Relaxed point defects in ScSb3Te6 (R-3m)

Each is one defect in a periodic cell, named by the atoms that it adds and removes. Nearby atoms may have rearranged, and its site needn't be the most stable one. Unless it was free, the lattice is the bulk crystal's, which may come from another functional.

Ti in place of one Sb atom (Sb17Sc6Te36Ti, charge +1), relaxed in r2SCAN+rVV10:
60
Lattice="-4.2428 -2.4496 -10.3865 8.4855 4.8991 -10.3865 12.7283 -7.3487 0" pbc="T T T"
Sc 8.492 -0.011 -19.03
Sb 14.877 -3.705 -18.709
Te 14.745 -6.178 -17.18
Te 8.477 -2.328 -17.201
Te 6.483 1.127 -17.209
Te 12.715 -2.431 -17.039
Te 4.249 2.447 -14.151
Te 12.71 -5.015 -13.99
Te 10.481 -1.163 -13.989
Te 1.99 -1.132 -14.001
Te 14.982 -1.131 -14.031
Te 8.472 2.283 -13.991
Te 8.284 -4.781 -13.874
Te 6.443 -1.376 -13.836
Sb 2.143 -3.634 -12.458
Sb 14.846 -3.643 -12.463
Sb 12.729 0.009 -12.481
Sb 8.469 -7.379 -12.413
Sb 10.632 -3.661 -12.415
Sb 4.215 0.004 -12.441
Sb 6.377 3.67 -12.445
Sc 12.712 -7.343 -12.172
Ti 6.335 -3.624 -12.215
Sc 8.453 -0.042 -12.169
Te 4.381 -2.525 -10.532
Te 8.392 -2.534 -10.468
Te 10.613 -6.126 -10.388
Te 14.847 -6.113 -10.414
Te 6.358 -6.015 -10.445
Te 0.019 -2.465 -10.417
Te 12.727 -2.442 -10.399
Te 16.979 -2.428 -10.414
Te 6.353 1.221 -10.408
Te 10.593 1.196 -10.416
Te 8.486 4.877 -10.392
Sc 8.494 -4.906 -8.633
Sc 16.976 -4.877 -8.647
Sb 12.728 -4.869 -8.362
Sb -2.134 -1.266 -8.382
Sb 14.854 -1.254 -8.393
Sb 8.503 2.428 -8.38
Sb 4.238 -4.908 -8.332
Sb 2.096 -1.206 -8.309
Sb 6.363 -1.241 -8.341
Sb 10.652 -1.236 -8.321
Te 8.522 -7.218 -6.812
Te 2.01 -3.743 -6.784
Te 6.488 -3.746 -6.802
Te 10.506 -3.747 -6.769
Te 14.978 -3.729 -6.815
Te 4.264 0.145 -6.829
Te 0.01 -0.013 -6.653
Te 8.461 -0.029 -6.643
Te 4.264 -2.421 -3.777
Te 10.496 -6.052 -3.596
Te 14.94 -6.051 -3.608
Te 8.686 -2.443 -3.439
Sb 2.102 -1.242 -2.062
Sc 8.494 -4.853 -1.798
Te 6.364 -3.672 -0.024

Ti in place of one Sb atom (Sb17Sc6Te36Ti, charge -1, atomic moments summing to 1.5 μB), relaxed in r2SCAN+rVV10:
60
Lattice="-4.2428 -2.4496 -10.3865 8.4855 4.8991 -10.3865 12.7283 -7.3487 0" pbc="T T T"
Sc 8.474 -0.008 -19.033
Sb 14.858 -3.708 -18.704
Te 8.491 -2.309 -17.19
Te 2.011 1.148 -17.175
Te 6.481 1.125 -17.204
Te 12.718 -2.447 -17.03
Te 4.272 2.467 -14.158
Te 12.728 -5.034 -13.989
Te 10.476 -1.167 -13.999
Te 1.989 -1.143 -13.992
Te 14.978 -1.14 -14.013
Te 8.473 2.271 -13.972
Te 8.33 -4.794 -13.917
Te 6.446 -1.326 -13.899
Sb 2.212 -3.653 -12.452
Sb 4.255 -0.002 -12.488
Sb 12.72 0.005 -12.462
Sb 8.502 -7.361 -12.449
Sb 10.622 -3.679 -12.449
Sb 19.112 -3.661 -12.443
Sb 14.85 -3.64 -12.444
Sc 12.718 -7.346 -12.167
Ti 6.369 -3.642 -12.175
Sc 8.405 -0.098 -12.196
Te 4.344 -2.483 -10.458
Te 6.365 -6.069 -10.415
Te 10.614 -6.128 -10.391
Te 14.84 -6.119 -10.403
Te 0.007 -2.456 -10.402
Te 8.435 -2.488 -10.426
Te 12.733 -2.44 -10.386
Te 16.976 -2.431 -10.407
Te 6.35 1.221 -10.407
Te 10.594 1.204 -10.408
Te 8.482 4.874 -10.379
Sc 8.465 -4.877 -8.663
Sc 16.964 -4.879 -8.653
Sb 12.731 -4.894 -8.366
Sb -2.155 -1.266 -8.383
Sb 14.843 -1.255 -8.387
Sb 8.492 2.432 -8.379
Sb 4.241 -4.89 -8.342
Sb 2.094 -1.218 -8.325
Sb 6.355 -1.237 -8.333
Sb 10.648 -1.225 -8.298
Te 8.497 -7.191 -6.833
Te 1.99 -3.734 -6.794
Te 6.49 -3.742 -6.802
Te 10.497 -3.745 -6.782
Te 14.977 -3.74 -6.819
Te 4.237 0.166 -6.829
Te -0.008 -0.025 -6.652
Te 8.474 -0.026 -6.625
Te 4.275 -2.428 -3.767
Te 10.492 -6.031 -3.595
Te 2.233 1.29 -3.621
Te 8.639 -2.487 -3.496
Sb 2.117 -1.256 -2.058
Sc 8.51 -4.803 -1.805
Te 6.359 -3.672 -0.018

Ti in place of one Sb atom (Sb17Sc6Te36Ti, atomic moments summing to 0.8 μB), relaxed in r2SCAN+rVV10:
60
Lattice="-4.2428 -2.4496 -10.3865 8.4855 4.8991 -10.3865 12.7283 -7.3487 0" pbc="T T T"
Sc 8.489 -0.012 -19.035
Sb 14.867 -3.703 -18.704
Te 8.49 -2.327 -17.205
Te 6.484 1.127 -17.215
Te 2.017 1.155 -17.181
Te 12.721 -2.454 -17.038
Te 4.266 2.456 -14.166
Te 12.716 -5.024 -13.99
Te 10.482 -1.172 -13.995
Te 1.995 -1.142 -14.001
Te 14.992 -1.136 -14.02
Te 8.475 2.283 -13.988
Te 8.335 -4.807 -13.923
Te 6.448 -1.335 -13.857
Sb 14.855 -3.651 -12.459
Sb 2.186 -3.64 -12.451
Sb 4.24 0 -12.465
Sb 12.731 0.003 -12.476
Sb 8.486 -7.366 -12.442
Sb 10.624 -3.673 -12.426
Sb 6.383 3.672 -12.445
Sc 12.722 -7.349 -12.175
Ti 6.353 -3.642 -12.223
Sc 8.438 -0.06 -12.186
Te 4.355 -2.501 -10.489
Te 6.372 -6.052 -10.424
Te 10.618 -6.134 -10.393
Te 14.847 -6.118 -10.408
Te 0.02 -2.466 -10.419
Te 8.41 -2.516 -10.444
Te 12.74 -2.445 -10.395
Te 16.985 -2.433 -10.415
Te 6.356 1.217 -10.413
Te 10.6 1.195 -10.422
Te 8.49 4.868 -10.385
Sc 16.976 -4.886 -8.652
Sc 8.49 -4.907 -8.647
Sb 4.248 -4.897 -8.35
Sb 12.739 -4.891 -8.371
Sb -2.137 -1.272 -8.392
Sb 14.856 -1.258 -8.399
Sb 8.497 2.433 -8.39
Sb 2.101 -1.217 -8.32
Sb 6.366 -1.243 -8.35
Sb 10.653 -1.242 -8.318
Te 8.521 -7.219 -6.818
Te 10.506 -3.753 -6.78
Te 2.003 -3.742 -6.794
Te 6.491 -3.744 -6.81
Te 14.982 -3.736 -6.824
Te 4.258 0.143 -6.833
Te 0.005 -0.025 -6.656
Te 8.469 -0.035 -6.643
Te 4.276 -2.429 -3.772
Te 10.495 -6.055 -3.6
Te 14.957 -6.055 -3.619
Te 8.669 -2.473 -3.481
Sb 2.112 -1.248 -2.062
Sc 8.512 -4.837 -1.799
Te 6.367 -3.675 -0.025

Ti in place of one Sb atom (Sb17Sc6Te36Ti, charge +1), loosely relaxed in HSE06:
60
Lattice="-4.2428 -2.4496 -10.3865 8.4855 4.8991 -10.3865 12.7283 -7.3487 0" pbc="T T T"
Sc 8.493 -0.007 -19.059
Sb 14.88 -3.709 -18.737
Te 8.474 -2.34 -17.273
Te 6.477 1.14 -17.275
Te 14.751 -6.164 -17.24
Te 12.719 -2.418 -17.113
Te 4.241 2.449 -14.071
Te 14.966 -1.142 -13.968
Te 12.718 -5.003 -13.921
Te 10.501 -1.164 -13.932
Te 2.002 -1.142 -13.94
Te 8.478 2.302 -13.922
Te 8.261 -4.786 -13.799
Te 6.431 -1.396 -13.776
Sb 12.735 0.006 -12.454
Sb 8.471 -7.38 -12.391
Sb 10.624 -3.663 -12.395
Sb 2.157 -3.636 -12.429
Sb 14.843 -3.64 -12.432
Sb 4.221 -0.01 -12.417
Sb 6.379 3.674 -12.422
Ti 6.333 -3.622 -12.16
Sc 12.71 -7.347 -12.147
Sc 8.454 -0.045 -12.147
Te 6.358 -6.004 -10.454
Te 4.388 -2.531 -10.533
Te 8.384 -2.534 -10.467
Te 10.614 -6.126 -10.385
Te 14.848 -6.114 -10.418
Te 0.016 -2.465 -10.417
Te 12.725 -2.443 -10.401
Te 16.974 -2.427 -10.413
Te 6.356 1.221 -10.408
Te 10.593 1.205 -10.418
Te 8.489 4.88 -10.395
Sc 8.494 -4.907 -8.659
Sc 16.975 -4.877 -8.674
Sb 4.237 -4.904 -8.362
Sb 12.728 -4.859 -8.393
Sb -2.144 -1.266 -8.411
Sb 14.853 -1.259 -8.423
Sb 6.356 -1.247 -8.363
Sb 8.505 2.44 -8.41
Sb 2.097 -1.211 -8.331
Sb 10.655 -1.238 -8.347
Te 8.517 -7.228 -6.867
Te 6.47 -3.75 -6.862
Te 14.971 -3.729 -6.879
Te 4.264 0.133 -6.882
Te 2.026 -3.748 -6.839
Te 10.515 -3.749 -6.832
Te 0.02 -0.014 -6.728
Te 8.456 -0.021 -6.725
Te 4.259 -2.428 -3.693
Te 10.507 -6.053 -3.542
Te 14.928 -6.061 -3.546
Te 8.708 -2.424 -3.382
Sb 2.104 -1.234 -2.036
Sc 8.492 -4.852 -1.774
Te 6.365 -3.671 -0.021

Ti in place of one Sb atom (Sb17Sc6Te36Ti, atomic moments summing to 0.9 μB), relaxed in HSE06:
60
Lattice="-4.2428 -2.4496 -10.3865 8.4855 4.8991 -10.3865 12.7283 -7.3487 0" pbc="T T T"
Sc 8.493 -0.005 -19.064
Sb 14.871 -3.712 -18.727
Te 8.482 -2.337 -17.278
Te 6.481 1.136 -17.28
Te 2.025 1.163 -17.235
Te 12.732 -2.437 -17.112
Te 16.981 -4.891 -14.083
Te 14.972 -1.153 -13.964
Te 12.731 -5.017 -13.919
Te 8.344 -4.836 -13.876
Te 2.016 -1.155 -13.939
Te 10.5 -1.173 -13.933
Te 8.489 2.303 -13.921
Te 6.435 -1.333 -13.818
Sb 12.738 -0.001 -12.45
Sb 8.491 -7.359 -12.422
Sb 10.614 -3.68 -12.411
Sb 2.199 -3.649 -12.42
Sb 14.85 -3.648 -12.426
Sb 4.255 -0.017 -12.439
Sb 6.387 3.676 -12.425
Ti 6.36 -3.648 -12.176
Sc 8.439 -0.055 -12.165
Sc -0.008 -0.008 -12.149
Te 4.351 -2.501 -10.481
Te 6.362 -6.055 -10.421
Te 10.619 -6.132 -10.389
Te 14.842 -6.117 -10.406
Te 0.016 -2.464 -10.412
Te 8.407 -2.514 -10.441
Te 12.737 -2.447 -10.396
Te 16.983 -2.433 -10.412
Te 6.36 1.218 -10.407
Te 10.601 1.203 -10.421
Te 8.492 4.868 -10.387
Sc 8.485 -4.907 -8.669
Sc 16.975 -4.886 -8.675
Sb 4.245 -4.885 -8.383
Sb 12.738 -4.873 -8.402
Sb -2.149 -1.275 -8.42
Sb 14.856 -1.262 -8.426
Sb 6.354 -1.247 -8.37
Sb 8.501 2.449 -8.416
Sb 2.099 -1.222 -8.341
Sb 10.656 -1.247 -8.343
Te 8.512 -7.223 -6.873
Te 6.472 -3.75 -6.872
Te 14.975 -3.738 -6.886
Te 4.251 0.132 -6.883
Te 10.511 -3.755 -6.841
Te 2.014 -3.742 -6.847
Te 0.011 -0.014 -6.732
Te 8.47 -0.026 -6.729
Te 4.26 -2.44 -3.69
Te 2.222 1.284 -3.566
Te 10.507 -6.048 -3.543
Te 8.677 -2.458 -3.428
Sb 2.116 -1.235 -2.035
Sc 8.5 -4.841 -1.779
Te 6.368 -3.676 -0.021

Ti in place of one Sb atom (Sb17Sc6Te36Ti, charge -1, atomic moments summing to 1.6 μB), relaxed in HSE06:
60
Lattice="-4.2428 -2.4496 -10.3865 8.4855 4.8991 -10.3865 12.7283 -7.3487 0" pbc="T T T"
Sc 8.473 0 -19.054
Sb 14.859 -3.699 -18.727
Te 6.477 1.159 -17.258
Te 8.493 -2.324 -17.248
Te 2.016 1.155 -17.224
Te 12.726 -2.445 -17.098
Te 16.989 -4.875 -14.076
Te 12.732 -5.024 -13.93
Te 8.401 -4.845 -13.925
Te 6.448 -1.26 -13.881
Te 2.019 -1.168 -13.927
Te 10.484 -1.185 -13.94
Te 14.961 -1.165 -13.946
Te 8.479 2.31 -13.915
Sb 4.284 -0.029 -12.454
Sb 8.502 -7.339 -12.442
Sb 2.225 -3.673 -12.417
Sb 10.6 -3.697 -12.426
Sb 14.836 -3.656 -12.401
Sb 19.113 -3.656 -12.406
Sb 12.717 -0.007 -12.431
Ti 6.377 -3.658 -12.177
Sc 8.411 -0.075 -12.17
Sc 0.002 -0.002 -12.139
Te 6.359 -6.089 -10.404
Te 10.616 -6.128 -10.391
Te 14.84 -6.12 -10.391
Te 4.308 -2.484 -10.437
Te 8.449 -2.469 -10.4
Te -0.002 -2.447 -10.384
Te 12.736 -2.442 -10.369
Te 16.973 -2.432 -10.398
Te 6.36 1.226 -10.397
Te 10.597 1.212 -10.403
Te 8.484 4.878 -10.367
Sc 8.462 -4.886 -8.681
Sc 16.963 -4.884 -8.666
Sb 4.25 -4.88 -8.384
Sb 12.735 -4.88 -8.399
Sb -2.155 -1.264 -8.425
Sb 14.838 -1.254 -8.427
Sb 6.345 -1.241 -8.385
Sb 8.5 2.456 -8.404
Sb 2.1 -1.22 -8.347
Sb 10.639 -1.22 -8.333
Te 8.493 -7.207 -6.876
Te 6.472 -3.735 -6.865
Te 14.97 -3.726 -6.876
Te 4.24 0.142 -6.872
Te 1.995 -3.736 -6.849
Te 10.49 -3.742 -6.845
Te -0.006 -0.015 -6.72
Te 8.465 -0.022 -6.709
Te 4.248 -2.444 -3.692
Te 2.244 1.279 -3.564
Te 10.502 -6.042 -3.546
Te 8.585 -2.496 -3.475
Sb 2.115 -1.243 -2.022
Sc 8.499 -4.808 -1.784
Te 6.357 -3.674 -0.013
